Relaxed structures from a DFT study of Mo(C6H6)2 adsorbed on Ru(0001), with a quarter layer of O in hcp hollows (2×2)

They can include metastable forms and reference structures, such as a clean host or a free molecule. Learned potentials proposed many of the starting structures, and made any amorphous part.

A slab (C12H12MoO4Ru64), relaxed in vdW-DF2 with the first 32 atoms held:
93
Lattice="11.1785 0 0 -5.5893 9.6809 0 0 0 29.0136" pbc="T T F"
Ru 0 1.613 5.181
Ru 2.795 1.613 5.181
Ru 5.589 1.613 5.181
Ru 8.384 1.613 5.181
Ru -1.398 4.034 5.181
Ru 1.398 4.034 5.181
Ru 4.191 4.034 5.181
Ru 6.987 4.034 5.181
Ru -2.795 6.455 5.181
Ru 0 6.455 5.181
Ru 2.795 6.455 5.181
Ru 5.589 6.455 5.181
Ru -4.191 8.874 5.181
Ru -1.398 8.874 5.181
Ru 1.398 8.874 5.181
Ru 4.191 8.874 5.181
Ru 1.398 0.807 7.384
Ru 4.191 0.807 7.384
Ru 6.987 0.807 7.384
Ru 9.782 0.807 7.384
Ru 0 3.227 7.384
Ru 2.795 3.227 7.384
Ru 5.589 3.227 7.384
Ru 8.384 3.227 7.384
Ru -1.398 5.647 7.384
Ru 1.398 5.647 7.384
Ru 4.191 5.647 7.384
Ru 6.987 5.647 7.384
Ru -2.795 8.068 7.384
Ru 0 8.068 7.384
Ru 2.795 8.068 7.384
Ru 5.589 8.068 7.384
Ru 2.8 6.449 9.54
Ru -2.781 6.453 9.548
Ru -0.006 1.619 9.552
Ru 2.809 1.589 9.595
Ru 5.58 1.602 9.559
Ru 8.394 1.591 9.601
Ru -1.365 4.048 9.611
Ru 1.366 4.048 9.593
Ru 4.234 4.046 9.563
Ru 6.974 4.046 9.603
Ru 0.002 6.429 9.61
Ru 5.588 6.428 9.603
Ru -4.152 8.851 9.558
Ru -1.429 8.902 9.61
Ru 1.425 8.887 9.61
Ru 4.165 8.889 9.581
Ru 5.582 8.092 11.649
Ru 1.394 0.695 11.735
Ru 8.402 3.22 11.67
Ru 2.802 3.297 11.738
Ru -0.017 8.098 11.674
Ru 7.085 0.759 11.777
Ru 9.696 0.756 11.763
Ru -0.011 3.334 11.832
Ru 5.606 3.328 11.762
Ru -1.293 5.601 11.779
Ru 1.308 5.63 11.777
Ru 4.292 5.588 11.77
Ru 6.895 5.606 11.779
Ru -2.794 8.145 11.768
Ru 2.801 8.172 11.773
Ru 4.071 0.776 11.875
O 5.667 1.615 12.933
O -2.787 6.441 12.916
O 2.802 6.467 12.909
O 0.172 1.685 13.162
Mo 2.118 2.086 13.762
H 4.916 3.263 14.816
H 3.04 4.904 14.978
H 9.469 1.572 15.16
C 3.957 2.95 15.202
H 5.321 9.228 15.23
C 2.894 3.878 15.29
C 9.043 0.613 15.427
H 4.542 0.865 15.38
C 3.741 1.577 15.511
C 4.266 9.152 15.467
H 7.042 1.385 15.632
C 7.672 0.505 15.69
C 1.617 3.447 15.756
H 0.795 4.147 15.804
H 4.336 7.021 15.786
C 3.708 7.905 15.775
C 2.338 7.798 16.037
C 1.525 8.937 15.993
C 2.485 1.165 16.052
C 1.441 2.104 16.191
H 0.461 8.846 16.185
H 2.326 0.129 16.318
H 1.9 6.832 16.26
H 0.472 1.779 16.547
